Relaxed surfaces of SeAl2Te (P-3m1)

Miller indices refer to the conventional cell with roughly a = 3.9 Å, c = 16.4 Å. A slab's termination, or an adsorbate's site, needn't be the most stable one. Unless it was free, the lattice is the bulk crystal's, which may come from another functional.

A (0001) slab (4 Al, 2 Se and 2 Te atoms), relaxed in r2SCAN+rVV10:
8
Lattice="3.8836 0 0 -1.9418 3.3633 0 0 0 27.2694" pbc="T T F"
Te 0 2.242 6.98
Al 0 0 8.336
Al 0 0 10.895
Se 1.942 1.121 11.973
Se 0 2.242 15.296
Al 0 0 16.375
Al 0 0 18.934
Te 1.942 1.121 20.289

A (0001) slab (8 Al, 4 Se and 4 Te atoms), relaxed in r2SCAN+rVV10 with the first 8 atoms held:
16
Lattice="3.8836 0 0 -1.9418 3.3633 0 0 0 43.6848" pbc="T T F"
Se 0 2.242 15.213
Al 0 0 16.271
Al 0 0 18.804
Te 1.942 1.121 20.139
Te 0 2.242 23.545
Al 0 0 24.881
Al 0 0 27.413
Se 1.942 1.121 28.472
Te 0 2.242 6.925
Al 0 0 8.281
Al 0 0 10.838
Se 1.942 1.121 11.913
Se 0 2.242 31.772
Al 0 0 32.847
Al 0 0 35.404
Te 1.942 1.121 36.76
